Relaxed structures: In0.1875Ga0.8125As0.3125Sb0.6875/AlSb on InAs(001)

Each layer is strained to the substrate's lattice, and an alloy is one quasirandom cell.

A superlattice of the two layers (Al24As6Ga20In4Sb42), relaxed in r2SCAN:
96
Lattice="8.6069 0 0 0 8.6069 0 0 0 36.7275" pbc="T T T"
In 0.024 0.033 0.741
Ga 4.299 4.302 0.684
Ga 4.286 8.606 0.71
Ga 0.006 4.27 0.759
Sb 6.415 4.286 2.246
Sb 6.354 0.019 2.307
Sb 2.194 4.278 2.27
Sb 2.259 0.023 2.384
Ga 6.326 2.162 3.831
Ga 2.191 6.418 3.814
Ga 6.417 6.448 3.76
Ga 2.288 2.187 3.912
As 4.352 2.15 5.341
Sb 8.568 2.22 5.253
Sb 8.582 6.392 5.253
Sb 4.329 6.46 5.353
Ga 4.413 4.202 6.734
Ga 4.336 0.104 6.821
Ga 8.468 4.305 6.832
In 8.581 0.005 6.926
Sb 2.18 4.224 8.144
As 2.285 0.095 8.245
As 6.392 4.302 8.237
As 6.323 0.001 8.336
Ga 6.405 2.177 9.6
Ga 2.202 2.093 9.664
Ga 6.318 6.432 9.67
In 2.288 6.521 9.731
Sb 8.592 2.206 11.076
Sb 4.323 2.158 11.213
Sb 8.501 6.386 11.177
As 4.417 6.458 11.276
Ga 8.595 4.256 12.723
Ga 4.332 4.394 12.664
Ga 4.364 8.525 12.672
In 8.569 0.036 12.783
Sb 2.185 4.31 14.214
Sb 6.433 4.283 14.259
Sb 2.286 8.601 14.292
Sb 6.334 0.014 14.389
Ga 2.292 2.172 15.804
Ga 2.174 6.435 15.775
Ga 6.437 6.419 15.801
Ga 6.319 2.183 15.876
Sb 0.018 2.156 17.24
As 4.287 2.177 17.324
Sb 4.297 6.424 17.331
Sb 0.009 6.451 17.288
Al 4.298 0.109 18.727
Al 0.007 0.017 18.806
Al 4.295 4.189 18.779
Al 0.012 4.286 18.816
Sb 2.175 0.022 20.33
Sb 6.435 0.025 20.317
Sb 6.445 4.276 20.335
Sb 2.165 4.279 20.356
Al 2.15 2.144 21.919
Al 6.458 2.146 21.909
Al 2.174 6.46 21.869
Al 6.435 6.458 21.856
Sb 4.308 6.456 23.444
Sb 8.604 6.457 23.402
Sb 4.306 2.149 23.461
Sb 8.605 2.148 23.461
Al -0.001 4.317 24.987
Al 4.305 4.307 25.003
Al 4.305 8.602 25.005
Al 8.606 8.591 24.988
Sb 2.146 8.601 26.547
Sb 6.461 8.601 26.548
Sb 2.148 4.308 26.551
Sb 6.459 4.308 26.552
Al 2.147 2.148 28.101
Al 6.46 2.148 28.1
Al 2.147 6.458 28.108
Al 6.46 6.458 28.107
Sb 4.304 6.468 29.65
Sb 4.304 2.139 29.651
Sb 8.605 2.15 29.662
Sb 8.605 6.456 29.667
Al 8.604 0.001 31.222
Al 4.307 4.308 31.178
Al 8.603 4.302 31.217
Al 4.305 8.603 31.229
Sb 2.171 4.308 32.738
Sb 6.434 4.308 32.753
Sb 2.146 8.602 32.781
Sb 6.46 8.601 32.79
Al 2.171 2.172 34.302
Al 6.434 2.167 34.318
Al 2.153 6.435 34.323
Al 6.451 6.438 34.34
Sb 0.007 2.246 35.811
Sb 4.295 2.145 35.889
Sb 0.008 6.361 35.874
Sb 4.293 6.46 35.891
